Relaxed structures: Im-3m Na(100) on P63/mmc NiSb(10-11)

4 cells of Na(100) on 3 of NiSb(10-11), with [010] along [1-10-1]; the film is strained by +3.5% and −0.7% in the plane and −1.2% along its normal. The learned potential PET-MAD placed the film on the substrate, for up to three pairs of terminations. DFT then relaxed up to 6 Å on each side of the interface, with the rest of the substrate held and the rest of the film rigid, and the same atoms of each slab alone.

The interface (Na24Ni30Sb30), relaxed in r2SCAN+rVV10:
84
Lattice="-5.8722 -6.1253 0 5.8722 -6.1253 0 0 0 38.4" pbc="T T F"
Sb -1.961 -6.935 7.21
Sb 1.954 -6.935 7.21
Sb -0.003 -0.81 7.21
Sb -0.002 -9.847 7.667
Ni -3.917 -5.311 7.674
Ni -0.002 -5.311 7.674
Ni 3.913 -5.311 7.674
Sb -1.959 -3.722 7.667
Sb 1.956 -3.722 7.667
Ni -3.92 -7.509 8.886
Ni -0.005 -7.509 8.886
Ni 3.91 -7.509 8.886
Sb -3.916 -5.178 10.112
Sb -0.001 -5.178 10.112
Sb 3.914 -5.178 10.112
Ni -0.002 -9.635 10.292
Ni -1.959 -3.51 10.292
Ni 1.956 -3.51 10.292
Sb -1.96 -7.926 10.493
Sb 1.955 -7.926 10.493
Sb -0.003 -1.801 10.493
Ni -0.001 -11.755 11.732
Ni -1.959 -5.629 11.732
Ni 1.956 -5.629 11.732
Sb 0 -9.442 12.883
Sb -1.957 -3.316 12.883
Sb 1.957 -3.316 12.883
Ni -1.957 -7.754 13.118
Ni 1.957 -7.754 13.118
Ni 0 -1.629 13.118
Sb -3.915 -6.066 13.354
Sb 0 -6.066 13.354
Sb 3.915 -6.066 13.354
Ni -1.957 -9.878 14.53
Ni 1.957 -9.878 14.53
Ni 0 -3.753 14.53
Sb -1.956 -7.578 15.722
Sb 1.956 -7.582 15.727
Sb 0.003 -1.454 15.721
Ni -3.913 -5.888 15.945
Ni 3.915 -5.897 15.944
Ni 0.001 -5.894 15.954
Sb -0.004 -10.32 16.163
Sb -1.953 -4.192 16.157
Sb 1.959 -4.201 16.151
Ni -3.902 -8.045 17.349
Ni -0.015 -8.047 17.367
Ni 3.919 -8.037 17.366
Sb -3.902 -5.709 18.537
Sb 3.916 -5.698 18.548
Sb 0.003 -5.732 18.562
Ni -1.942 -4.026 18.74
Ni 1.964 -4.05 18.737
Ni -0.013 -10.149 18.762
Sb 1.951 -8.541 19.02
Sb 0.039 -2.412 19.021
Sb -1.993 -8.523 19.085
Ni 1.985 -6.264 19.947
Ni 0.008 -0.118 19.892
Ni -1.969 -6.185 19.97
Na 3.994 -7.993 21.338
Na -0.115 -7.828 21.393
Na -4.099 -4.462 21.393
Na 0.337 -4.464 21.363
Na 3.984 -4.629 21.602
Na -3.91 -7.665 21.705
Na 1.864 -6.988 23.643
Na -1.688 -4.901 23.668
Na -0.782 -1.253 24.758
Na 1.147 -10.418 24.993
Na -1.486 -7.891 25.023
Na 1.643 -4.019 25.068
Na -1.373 -10.493 27.412
Na -4.309 -7.431 27.412
Na 1.563 -7.431 27.412
Na -1.373 -4.368 27.412
Na 1.551 -10.508 29.468
Na -1.385 -7.446 29.468
Na 4.487 -7.446 29.468
Na 1.551 -4.383 29.468
Na -1.385 -10.504 31.532
Na -4.321 -7.442 31.532
Na 1.551 -7.441 31.532
Na -1.385 -4.379 31.532

The strained slab of Im-3m Na(100) alone (Na24), relaxed in r2SCAN+rVV10:
24
Lattice="-5.8722 -6.1253 0 5.8722 -6.1253 0 0 0 24" pbc="T T F"
Na 1.608 -10.493 6.596
Na -1.329 -7.429 6.597
Na 4.542 -7.436 6.592
Na 1.603 -4.377 6.597
Na -1.332 -10.497 8.712
Na -4.269 -7.438 8.713
Na 1.607 -7.435 8.72
Na -1.331 -4.37 8.721
Na 1.602 -10.501 10.862
Na -1.335 -7.438 10.861
Na 4.542 -7.433 10.864
Na 1.606 -4.373 10.864
Na -1.332 -10.498 13.041
Na -4.268 -7.436 13.041
Na 1.604 -7.436 13.041
Na -1.332 -4.373 13.041
Na 1.592 -10.513 15.098
Na -1.344 -7.451 15.098
Na 4.529 -7.451 15.098
Na 1.592 -4.388 15.098
Na -1.344 -10.509 17.162
Na -4.28 -7.447 17.162
Na 1.593 -7.447 17.162
Na -1.344 -4.384 17.162

The interface (Na24Ni30Sb30), relaxed in r2SCAN+rVV10:
84
Lattice="-5.8722 -6.1253 0 5.8722 -6.1253 0 0 0 38.4" pbc="T T F"
Ni -1.959 -9.238 6.847
Ni 1.956 -9.238 6.847
Ni -0.002 -3.113 6.847
Sb -1.959 -6.927 7.561
Sb 1.956 -6.927 7.561
Sb -0.001 -0.802 7.561
Ni -3.916 -5.364 8.02
Ni -0.001 -5.364 8.02
Ni 3.914 -5.364 8.02
Sb -0.002 -9.838 8.136
Sb -1.959 -3.713 8.136
Sb 1.956 -3.713 8.136
Ni -3.92 -7.491 9.316
Ni -0.005 -7.491 9.316
Ni 3.91 -7.491 9.316
Sb -3.915 -5.192 10.535
Sb 0 -5.192 10.535
Sb 3.914 -5.192 10.535
Ni 0 -9.617 10.722
Ni -1.958 -3.491 10.722
Ni 1.957 -3.491 10.722
Sb -1.959 -7.927 10.932
Sb 1.956 -7.927 10.932
Sb -0.002 -1.802 10.932
Ni 0 -11.755 12.13
Ni -1.957 -5.63 12.13
Ni 1.957 -5.63 12.13
Sb 0 -9.442 13.307
Sb -1.957 -3.316 13.307
Sb 1.957 -3.316 13.307
Ni -1.957 -7.754 13.542
Ni 1.957 -7.754 13.542
Ni 0 -1.629 13.542
Sb -3.915 -6.066 13.777
Sb 0 -6.066 13.777
Sb 3.915 -6.066 13.777
Ni -1.951 -9.879 14.925
Ni 1.962 -9.881 14.933
Ni -0.009 -3.754 14.929
Sb -1.955 -7.579 16.171
Sb 1.961 -7.589 16.186
Sb -0.002 -1.454 16.173
Ni -3.914 -5.875 16.41
Ni 0.005 -5.884 16.398
Ni 3.912 -5.883 16.395
Sb 0.001 -10.321 16.524
Sb -1.955 -4.196 16.545
Sb 1.958 -4.195 16.496
Ni -3.916 -8.022 17.79
Ni -0.003 -8.026 17.817
Ni 3.923 -8.026 17.827
Ni 1.952 -4.149 18.931
Ni 0.028 -10.254 18.966
Ni -1.965 -4.127 19
Sb -3.89 -5.771 19.118
Sb -0.02 -5.745 19.075
Sb 3.941 -5.729 19.066
Sb -1.993 -8.693 19.425
Sb 1.962 -8.653 19.494
Sb 0.035 -2.553 19.46
Na 0.321 -10.951 21.636
Na -0.205 -7.69 21.621
Na 4.062 -7.569 21.646
Na 1.891 -5.003 21.555
Na -1.889 -4.726 21.828
Na -3.899 -7.794 21.923
Na -1.741 -10.373 24.134
Na 1.761 -7.725 24.184
Na 0.876 -4.371 25.079
Na -1.633 -7.167 25.222
Na -4.177 -4.774 25.224
Na -0.885 -1.386 25.214
Na -1.427 -10.544 27.731
Na -4.363 -7.482 27.731
Na 1.509 -7.482 27.731
Na -1.427 -4.419 27.731
Na 1.497 -10.559 29.788
Na -1.439 -7.496 29.788
Na 4.433 -7.496 29.788
Na 1.497 -4.434 29.788
Na -1.439 -10.555 31.852
Na -4.375 -7.492 31.852
Na 1.497 -7.492 31.852
Na -1.439 -4.43 31.852
